Relaxed structures: Fm-3m BaF2(110) on Fd-3m Si(110)

3 cells of BaF2(110) on 4 of Si(110), with [1-1-2] along [1-10]; the film is strained by +1.9% and +1.9% in the plane and −1.6% along its normal. The learned potential PET-MAD placed the film on the substrate, for up to three pairs of terminations. DFT then relaxed up to 6 Å on each side of the interface, with the rest of the substrate held and the rest of the film rigid, and the same atoms of each slab alone.

The interface (27 Ba, 54 F, 8 H and 96 Si atoms), relaxed in r2SCAN+rVV10:
185
Lattice="7.6806 0 0 0 10.862 0 0 0 56" pbc="T T F"
H 0.008 2.223 6.675
H 3.848 2.223 6.675
H 1.932 4.58 6.675
H 5.772 4.58 6.675
H 0.008 7.654 6.675
H 3.848 7.654 6.675
H 1.932 10.011 6.675
H 5.772 10.011 6.675
Si 1.927 0.02 7.891
Si 5.768 0.02 7.891
Si 0.008 1.355 7.892
Si 3.849 1.355 7.892
Si 1.927 5.451 7.891
Si 5.768 5.451 7.891
Si 0.008 6.786 7.892
Si 3.849 6.786 7.892
Si 0.006 2.723 9.791
Si 3.846 2.723 9.791
Si 1.927 4.077 9.79
Si 5.767 4.077 9.79
Si 0.006 8.154 9.791
Si 3.846 8.154 9.791
Si 1.927 9.508 9.79
Si 5.767 9.508 9.79
Si 1.922 0.004 11.705
Si 5.763 0.004 11.705
Si 0.004 1.359 11.704
Si 3.844 1.359 11.704
Si 1.922 5.435 11.705
Si 5.763 5.435 11.705
Si 0.004 6.79 11.704
Si 3.844 6.79 11.704
Si 0 2.716 13.619
Si 3.84 2.716 13.619
Si 1.92 4.073 13.619
Si 5.76 4.073 13.619
Si 0 8.146 13.619
Si 3.84 8.146 13.619
Si 1.92 9.504 13.619
Si 5.76 9.504 13.619
Si 1.92 0 15.539
Si 5.76 0 15.539
Si 0 1.358 15.539
Si 3.84 1.358 15.539
Si 1.92 5.431 15.539
Si 5.76 5.431 15.539
Si 0 6.789 15.539
Si 3.84 6.789 15.539
Si 0 2.716 17.459
Si 3.84 2.716 17.459
Si 1.92 4.073 17.459
Si 5.76 4.073 17.459
Si 0 8.146 17.459
Si 3.84 8.146 17.459
Si 1.92 9.504 17.459
Si 5.76 9.504 17.459
Si 1.92 0 19.379
Si 5.76 0 19.379
Si 0 1.358 19.379
Si 3.84 1.358 19.379
Si 1.92 5.431 19.379
Si 5.76 5.431 19.379
Si 0 6.789 19.379
Si 3.84 6.789 19.379
Si 0 2.716 21.299
Si 3.84 2.716 21.299
Si 1.92 4.073 21.299
Si 5.76 4.073 21.299
Si 0 8.146 21.299
Si 3.84 8.146 21.299
Si 1.92 9.504 21.299
Si 5.76 9.504 21.299
Si 1.92 0 23.219
Si 5.76 0 23.219
Si 0 1.358 23.219
Si 3.84 1.358 23.219
Si 1.92 5.431 23.219
Si 5.76 5.431 23.219
Si 0 6.789 23.219
Si 3.84 6.789 23.219
Si 1.923 4.035 25.1
Si 5.761 4.052 25.136
Si 3.845 8.169 25.147
Si 7.676 8.174 25.146
Si 3.846 2.69 25.156
Si 7.679 2.689 25.158
Si 1.923 9.539 25.168
Si 5.758 9.544 25.169
Si 1.917 5.369 27.009
Si 0.019 6.708 27.035
Si 3.821 6.712 27.043
Si 1.927 0.031 27.103
Si 5.768 0.053 27.086
Si 0.003 1.404 27.134
Si 3.854 1.406 27.133
Si 5.758 5.409 27.091
Si 0.048 8.53 28.421
Si 3.842 8.522 28.453
Si 5.723 3.613 28.575
Si 1.88 3.93 28.832
Si 5.788 9.632 29.073
Si 1.944 9.665 29.145
Si 0.004 2.547 29.213
Si 3.77 2.531 29.21
F 1.888 4.971 30.145
Ba 0.738 0.59 32.168
Ba 3.623 4.535 32.228
F 6.034 5.387 32.217
F 3.568 7.077 32.302
Ba 5.942 8.071 32.316
F 0.691 8.919 32.298
F 6.001 10.666 32.434
F 2.635 2.24 32.809
Ba 4.559 0.872 34.247
F 7.242 1.815 34.19
F 2.092 5.274 34.21
F 4.776 3.569 34.345
Ba 7.243 4.466 34.343
Ba 2.107 8.02 34.264
F 2.088 10.675 34.297
F 7.23 7.12 34.381
F 4.614 8.983 34.361
Ba 0.796 0.826 36.406
Ba 3.37 4.435 36.45
F 5.93 5.362 36.432
F 0.781 8.992 36.45
F 5.92 10.828 36.397
F 3.329 1.75 36.451
F 0.831 3.538 36.459
F 3.385 7.112 36.45
Ba 5.923 8.097 36.468
Ba 4.643 0.833 38.585
F 7.188 1.75 38.585
F 4.659 3.537 38.584
Ba 7.203 4.453 38.585
F 2.068 5.371 38.585
F 7.219 7.158 38.584
Ba 2.082 8.074 38.585
F 4.628 8.991 38.585
F 2.098 10.779 38.584
Ba 0.802 0.833 40.728
F 3.348 1.75 40.727
F 0.818 3.537 40.727
Ba 3.362 4.453 40.728
F 5.908 5.371 40.727
F 3.379 7.158 40.727
Ba 5.923 8.074 40.728
F 0.788 8.991 40.727
F 5.939 10.779 40.727
Ba 4.643 0.833 42.87
F 7.188 1.75 42.87
F 4.659 3.537 42.869
Ba 7.203 4.453 42.87
F 2.068 5.371 42.87
F 7.219 7.158 42.869
Ba 2.082 8.074 42.87
F 4.628 8.991 42.87
F 2.098 10.779 42.869
Ba 0.802 0.832 45
F 3.355 1.744 45.034
F 0.818 3.54 45.032
Ba 3.363 4.453 45
F 5.916 5.365 45.034
F 3.379 7.161 45.032
Ba 5.923 8.074 45
F 0.795 8.986 45.034
F 5.939 10.781 45.032
F 7.199 1.742 47.167
F 4.652 3.545 47.164
F 2.078 5.363 47.167
F 7.212 7.165 47.164
F 4.639 8.983 47.167
F 2.092 10.786 47.164
Ba 4.642 0.831 47.253
Ba 7.203 4.452 47.253
Ba 2.082 8.073 47.253
Ba 0.805 0.83 49.179
Ba 3.365 4.45 49.179
Ba 5.925 8.071 49.179
F 3.25 1.82 49.258
F 0.918 3.47 49.261
F 5.811 5.44 49.258
F 3.478 7.091 49.261
F 0.69 9.061 49.258
F 6.038 10.711 49.261

The strained slab of Fm-3m BaF2(110) alone (27 Ba and 54 F atoms), relaxed in r2SCAN+rVV10:
81
Lattice="7.6806 0 0 0 10.862 0 0 0 30.24" pbc="T T F"
F 3.252 1.828 6.589
F 0.924 3.476 6.586
F 5.813 5.448 6.589
F 3.483 7.097 6.585
F 0.693 9.068 6.589
F 6.043 10.718 6.585
Ba 0.81 0.836 6.669
Ba 3.37 4.457 6.669
Ba 5.931 8.077 6.67
Ba 4.649 0.837 8.592
Ba 7.207 4.459 8.593
Ba 2.088 8.079 8.592
F 7.203 1.75 8.683
F 4.66 3.548 8.685
F 2.082 5.37 8.683
F 7.221 7.17 8.684
F 4.642 8.99 8.683
F 2.1 10.79 8.684
F 3.36 1.75 10.818
F 0.825 3.546 10.819
F 5.922 5.371 10.817
F 3.384 7.166 10.818
F 0.799 8.992 10.818
F 5.944 10.787 10.818
Ba 0.808 0.837 10.851
Ba 3.368 4.457 10.851
Ba 5.929 8.078 10.851
Ba 4.649 0.838 12.98
F 7.195 1.755 12.979
F 4.665 3.542 12.979
Ba 7.209 4.458 12.98
F 2.074 5.376 12.979
F 7.225 7.163 12.979
Ba 2.089 8.079 12.98
F 4.635 8.996 12.979
F 2.105 10.784 12.979
Ba 0.809 0.838 15.122
F 3.354 1.755 15.122
F 0.825 3.542 15.121
Ba 3.369 4.458 15.122
F 5.915 5.376 15.122
F 3.385 7.163 15.121
Ba 5.929 8.079 15.122
F 0.794 8.996 15.122
F 5.945 10.784 15.121
Ba 4.649 0.838 17.265
F 7.195 1.755 17.264
F 4.665 3.542 17.264
Ba 7.209 4.458 17.265
F 2.074 5.376 17.264
F 7.225 7.163 17.264
Ba 2.089 8.079 17.265
F 4.635 8.996 17.264
F 2.105 10.784 17.264
Ba 0.809 0.837 19.394
F 3.362 1.749 19.428
F 0.825 3.545 19.427
Ba 3.369 4.458 19.394
F 5.922 5.37 19.428
F 3.385 7.166 19.427
Ba 5.929 8.079 19.394
F 0.802 8.991 19.428
F 5.945 10.786 19.427
Ba 4.649 0.836 21.648
F 7.205 1.747 21.561
F 4.659 3.55 21.559
Ba 7.209 4.457 21.648
F 2.085 5.368 21.561
F 7.219 7.17 21.559
Ba 2.089 8.078 21.648
F 4.645 8.988 21.561
F 2.099 10.791 21.559
Ba 0.811 0.834 23.574
Ba 3.372 4.455 23.574
Ba 5.932 8.076 23.574
F 3.257 1.825 23.653
F 0.924 3.475 23.655
F 5.817 5.445 23.653
F 3.485 7.095 23.655
F 0.697 9.066 23.653
F 6.045 10.716 23.655
